Relaxed point defects in LuWO4 (P2/c)

Each is one defect in a periodic cell, named by the atoms that it adds and removes. Nearby atoms may have rearranged, and its site needn't be the most stable one. Unless it was free, the lattice is the bulk crystal's, which may come from another functional.

One O vacancy (Lu16O63W16), relaxed in r2SCANh:
95
Lattice="0 -10.7679 0 10.1032 16.1518 -0.03 -1.1701 -16.1518 10.3229" pbc="T T T"
O 1.084 -0.495 0.337
O 6.172 -0.478 0.31
O 6.145 4.907 0.33
O 0.996 -6.02 0.564
Lu 9.864 6.607 1.016
Lu 4.818 -4.147 1.093
W 2.319 -1.648 1.089
Lu 4.875 1.25 1.051
W 7.379 3.747 1.07
W 7.378 9.119 1.084
Lu 9.883 12.029 1.106
W 2.292 -7.14 1.195
O 3.538 -0.459 1.801
O 8.579 4.931 1.84
O 3.478 -5.853 1.873
O 8.563 10.318 1.855
O 0.997 -2.315 2.346
O 6.064 -2.319 2.326
O 6.074 3.067 2.32
O 3.481 -8.444 2.423
O 3.364 -3.034 2.458
O 8.429 2.351 2.453
O 8.477 7.753 2.461
O 0.773 -10.213 2.899
O 5.872 -4.908 2.917
O 5.876 0.468 2.905
O 0.783 -4.903 2.981
W 1.989 -8.989 3.538
Lu 4.534 -6.639 3.657
W 2.028 -3.738 3.689
W 7.093 -3.733 3.656
Lu 4.514 -1.222 3.657
W 7.075 1.649 3.657
Lu 9.608 4.14 3.664
Lu 9.57 9.551 3.699
O 3.204 -10.22 4.346
O 3.236 -4.914 4.445
O 8.286 0.471 4.433
O 8.293 5.855 4.423
O 0.676 -8.357 4.818
O 0.694 -13.794 4.923
O 5.753 -3.038 4.887
O 5.754 2.349 4.886
O 3.073 -7.71 5.04
O 3.055 -2.316 5.029
O 8.107 -2.323 5.025
O 8.123 3.064 5.026
O 0.508 -16.586 5.543
O 0.51 -11.201 5.523
O 5.567 -5.838 5.496
O 5.544 -0.451 5.485
Lu 4.22 -9.493 6.194
W 1.736 -7.002 6.242
W 6.784 -7.005 6.244
Lu 9.32 -4.108 6.24
W 6.759 -1.622 6.24
W 1.718 -12.39 6.263
Lu 4.267 -4.107 6.252
Lu 9.303 1.291 6.254
O 2.941 -11.219 6.998
O 2.948 -5.843 7.013
O 8.002 -5.836 7.01
O 7.983 -0.453 6.987
O 0.402 -18.51 7.467
O 0.399 -13.102 7.503
O 5.456 -7.726 7.467
O 5.447 -2.345 7.468
O 2.774 -13.811 7.619
O 2.773 -8.434 7.608
O 7.824 -8.419 7.621
O 7.83 -3.042 7.603
O 0.21 -21.098 8.144
O 0.209 -15.69 8.108
O 5.25 -10.319 8.058
O 5.288 -4.934 8.073
W 1.452 -19.916 8.833
W 1.454 -14.537 8.847
Lu 3.938 -12.059 8.841
W 6.461 -9.157 8.802
Lu 3.969 -6.678 8.826
Lu 9.009 -6.676 8.842
W 6.509 -3.769 8.819
Lu 9.01 -1.286 8.794
O 7.672 -10.353 9.549
O 2.66 -15.733 9.568
O 2.642 -10.342 9.593
O 7.725 -4.938 9.589
O 5.182 -13.821 10.04
O 5.148 -8.451 10.049
O 0.131 -19.259 10.104
O 0.118 -13.851 10.101
O 2.481 -18.518 10.185
O 2.49 -13.188 10.233
O 7.526 -7.749 10.185
O 7.551 -2.355 10.188
